Relaxed structures: Fm-3m Pt(111) on Pm-3m NiAl(110)

10 cells of Pt(111) on 6 of NiAl(110), with [1-21] along [1-11]; the film is strained by +2.7% and +0.6% in the plane and −2.0% along its normal. The learned potential PET-MAD placed the film on the substrate, for up to three pairs of terminations. DFT then relaxed up to 6 Å on each side of the interface, with the rest of the substrate held and the rest of the film rigid, and the same atoms of each slab alone.

The interface (Al36Ni36Pt60), relaxed in r2SCAN+rVV10:
132
Lattice="2.8572 4.0408 0 -11.429 8.0815 0 0 0 38.4" pbc="T T F"
Al -4.286 4.044 7.481
Al -1.429 4.044 7.481
Al 1.428 4.044 7.481
Al -10.001 8.085 7.481
Al -7.144 8.085 7.481
Al -4.286 8.085 7.481
Ni -2.857 2.023 7.619
Ni 0 2.023 7.619
Ni -8.572 6.063 7.619
Ni -5.714 6.063 7.619
Ni -2.857 6.063 7.619
Ni -8.572 10.104 7.619
Al -1.429 2.02 9.542
Al 1.428 2.02 9.542
Al -7.144 6.061 9.542
Al -4.287 6.061 9.542
Al -1.429 6.061 9.542
Al -7.144 10.102 9.542
Ni -2.858 4.04 9.596
Ni -0.001 4.04 9.596
Ni 2.856 4.04 9.596
Ni -8.573 8.081 9.596
Ni -5.715 8.081 9.596
Ni -2.858 8.081 9.596
Ni -2.857 2.02 11.565
Ni 0 2.02 11.565
Al -4.286 4.041 11.573
Al -1.429 4.041 11.573
Al 1.428 4.041 11.573
Ni -8.572 6.061 11.565
Ni -5.714 6.061 11.565
Ni -2.857 6.061 11.565
Al -10.001 8.082 11.573
Al -7.144 8.082 11.573
Al -4.286 8.082 11.573
Ni -8.572 10.102 11.565
Ni 0.006 0.008 13.566
Al -1.433 2.026 13.596
Ni -2.862 4.042 13.597
Ni 0.004 4.042 13.596
Al -7.159 6.063 13.618
Al -4.296 6.057 13.594
Al -1.425 6.059 13.596
Ni -8.552 8.102 13.598
Ni -5.732 8.066 13.599
Ni -2.863 8.079 13.571
Al -9.989 10.111 13.592
Al -7.126 10.105 13.618
Ni 0.009 2.038 15.617
Al -4.297 4.026 15.587
Al -1.432 4.045 15.597
Al 1.439 4.061 15.581
Ni -2.863 6.053 15.621
Al -9.979 8.082 15.55
Al -4.304 8.089 15.557
Ni -2.858 2.024 15.672
Ni -8.571 6.066 15.736
Ni -5.722 6.073 15.662
Al -7.14 8.087 15.674
Ni -8.564 10.096 15.666
Ni -11.358 8.05 17.427
Ni -2.927 8.123 17.449
Ni -2.85 3.912 17.526
Ni -0.013 4.179 17.511
Al -4.208 5.924 17.637
Ni -8.803 8.073 17.635
Al -1.322 1.997 17.726
Al 1.349 2.159 17.652
Al -1.523 6.095 17.74
Al -7.075 6.27 17.729
Ni -5.472 8.093 17.652
Al -7.213 9.903 17.741
Pt -2.82 2.014 19.688
Pt -7.123 8.071 19.685
Pt -0.233 3.145 19.765
Pt -5.065 3.669 19.796
Pt 2.283 4.43 19.788
Pt -2.544 4.936 19.778
Pt -4.88 6.503 19.83
Pt -9.672 6.947 19.834
Pt -4.556 9.229 19.828
Pt -9.306 9.682 19.823
Pt -1.889 3.345 22.021
Pt 0.673 4.571 22.038
Pt 0.42 1.742 22.064
Pt -4.153 5.003 22.069
Pt -1.575 6.184 22.064
Pt -6.487 6.566 22.078
Pt -3.845 7.789 22.092
Pt -8.702 8.204 22.108
Pt -6.183 9.398 22.057
Pt -8.443 11.052 22.084
Pt -1.227 1.855 24.275
Pt 1.346 3.076 24.283
Pt -3.5 3.47 24.278
Pt -0.939 4.673 24.278
Pt -5.786 5.085 24.301
Pt -3.211 6.292 24.304
Pt -8.084 6.69 24.307
Pt -5.512 7.908 24.277
Pt -10.363 8.334 24.297
Pt -7.787 9.545 24.304
Pt -0.271 3.192 26.483
Pt 2.3 4.405 26.483
Pt -2.557 4.809 26.483
Pt 0.015 6.021 26.483
Pt -4.843 6.425 26.483
Pt -2.271 7.637 26.483
Pt -7.129 8.041 26.483
Pt -4.557 9.254 26.483
Pt -9.414 9.658 26.483
Pt -6.843 10.87 26.483
Pt 0.392 1.705 28.685
Pt -1.893 3.321 28.685
Pt 0.678 4.534 28.685
Pt -4.179 4.938 28.685
Pt -1.608 6.15 28.685
Pt -6.465 6.554 28.685
Pt -3.894 7.766 28.685
Pt -8.751 8.17 28.685
Pt -6.179 9.383 28.685
Pt -8.465 10.999 28.685
Pt -1.228 1.837 30.927
Pt 1.343 3.049 30.927
Pt -3.514 3.453 30.927
Pt -0.943 4.665 30.927
Pt -5.8 5.069 30.927
Pt -3.228 6.282 30.927
Pt -8.086 6.686 30.927
Pt -5.514 7.898 30.927
Pt -10.371 8.302 30.927
Pt -7.8 9.514 30.927

The strained slab of Fm-3m Pt(111) alone (Pt60), relaxed in r2SCAN+rVV10:
60
Lattice="2.8572 4.0408 0 -11.429 8.0815 0 0 0 25.6" pbc="T T F"
Pt -0.53 0.407 7.292
Pt -2.816 2.024 7.292
Pt -0.246 3.236 7.292
Pt -5.103 3.64 7.292
Pt -2.531 4.852 7.292
Pt -7.388 5.257 7.292
Pt -4.816 6.469 7.292
Pt -9.675 6.872 7.292
Pt -7.102 8.084 7.292
Pt -9.388 9.701 7.292
Pt 0.41 1.735 9.524
Pt -1.876 3.351 9.524
Pt 0.696 4.564 9.524
Pt -4.161 4.968 9.524
Pt -1.59 6.18 9.524
Pt -6.447 6.584 9.524
Pt -3.875 7.797 9.524
Pt -8.733 8.2 9.524
Pt -6.161 9.413 9.524
Pt -8.447 11.029 9.524
Pt -1.215 1.859 11.715
Pt 1.356 3.072 11.714
Pt -3.501 3.475 11.714
Pt -0.93 4.688 11.714
Pt -5.787 5.092 11.715
Pt -3.215 6.304 11.715
Pt -8.073 6.708 11.715
Pt -5.501 7.921 11.715
Pt -10.358 8.325 11.714
Pt -7.787 9.537 11.715
Pt -0.27 3.195 13.901
Pt 2.301 4.408 13.901
Pt -2.556 4.812 13.901
Pt 0.016 6.024 13.901
Pt -4.842 6.428 13.901
Pt -2.27 7.64 13.901
Pt -7.127 8.044 13.901
Pt -4.556 9.257 13.901
Pt -9.413 9.661 13.901
Pt -6.842 10.873 13.901
Pt 0.394 1.708 16.102
Pt -1.892 3.324 16.102
Pt 0.679 4.537 16.102
Pt -4.178 4.941 16.102
Pt -1.607 6.153 16.102
Pt -6.464 6.557 16.102
Pt -3.892 7.769 16.102
Pt -8.75 8.173 16.102
Pt -6.178 9.386 16.102
Pt -8.464 11.002 16.102
Pt -1.227 1.84 18.344
Pt 1.344 3.052 18.344
Pt -3.513 3.456 18.344
Pt -0.941 4.668 18.344
Pt -5.799 5.072 18.344
Pt -3.227 6.285 18.344
Pt -8.085 6.689 18.344
Pt -5.513 7.901 18.344
Pt -10.37 8.305 18.344
Pt -7.799 9.517 18.344
